Relaxed surfaces of Ti3GaO (Cmcm)

Miller indices refer to the conventional cell with roughly a = 3.1 Å, b = 10.5 Å, c = 8.4 Å. A slab's termination, or an adsorbate's site, needn't be the most stable one. Unless it was free, the lattice is the bulk crystal's, which may come from another functional.

A (001) slab (2 Ga, 2 O and 6 Ti atoms), relaxed in RPBE with the first 5 atoms held:
10
Lattice="3.1332 0 0 1.5666 5.3331 0 0 0 21.3159" pbc="T T F"
Ga 3.133 2.595 5.928
Ti 1.567 4.793 6.205
Ti 1.567 1.389 7.871
O 0 0 8.197
Ti 3.133 3.945 8.522
Ga 1.567 2.622 10.289
Ti 3.133 0.344 10.351
Ti 3.133 3.884 12.111
Ti 1.567 1.32 12.589
O 1.567 5.264 12.579

A (001) slab (2 Ga, 2 O and 6 Ti atoms), relaxed in RPBE with the first 5 atoms held:
10
Lattice="3.1332 0 0 1.5666 5.3331 0 0 0 21.3159" pbc="T T F"
Ti 1.567 1.38 6.233
O 1.567 5.327 6.283
Ti 3.133 3.951 6.753
Ti 3.133 0.427 8.522
Ga 1.567 2.629 8.522
Ti 3.133 3.936 10.316
O 3.133 0.015 10.588
Ti 1.567 1.429 10.993
Ti 1.567 4.816 12.602
Ga 3.133 2.619 12.922

A (001) slab with CO added as an adsorbate (1 C, 4 Ga, 5 O and 12 Ti atoms), relaxed in RPBE with the first 10 atoms held:
22
Lattice="1.5666 5.3331 0 -6.2664 0 0 0 0 21.3159" pbc="T T F"
Ga -3.133 2.595 5.928
Ga 0 2.595 5.928
Ti -4.7 4.793 6.205
Ti -1.567 4.793 6.205
Ti -4.7 1.389 7.871
Ti -1.567 1.389 7.871
O -3.133 0 8.197
O 0 0 8.197
Ti -3.133 3.945 8.522
Ti 0 3.945 8.522
Ti 0.001 0.426 10.289
Ti -3.135 0.453 10.271
Ga -1.557 2.649 10.313
Ga -4.704 2.652 10.307
Ti 0.027 4.076 11.966
Ti -3.141 3.942 12.127
O -1.549 5.333 12.334
O -0.006 0.118 12.497
Ti -4.641 1.421 12.704
Ti -1.657 1.468 12.745
C -3.165 2.775 13.637
O -3.138 1.647 14.32

A (001) slab with CO added as an adsorbate (1 C, 4 Ga, 5 O and 12 Ti atoms), relaxed in RPBE with the first 10 atoms held:
22
Lattice="1.5666 5.3331 0 -6.2664 0 0 0 0 21.3159" pbc="T T F"
Ga -3.133 2.595 5.928
Ga 0 2.595 5.928
Ti -4.7 4.793 6.205
Ti -1.567 4.793 6.205
Ti -4.7 1.389 7.871
Ti -1.567 1.389 7.871
O -3.133 0 8.197
O 0 0 8.197
Ti -3.133 3.945 8.522
Ti 0 3.945 8.522
Ti -3.163 0.356 10.335
Ga -4.666 2.645 10.313
Ga -1.588 2.601 10.26
Ti 0.007 0.356 10.356
Ti -0.002 3.866 12.072
Ti -2.95 3.84 12.268
O -3.254 0.186 12.465
Ti -1.595 1.243 12.583
Ti -4.904 1.352 12.617
O -4.717 5.16 12.554
C -1.524 3.06 13.472
O -0.3 2.44 13.74
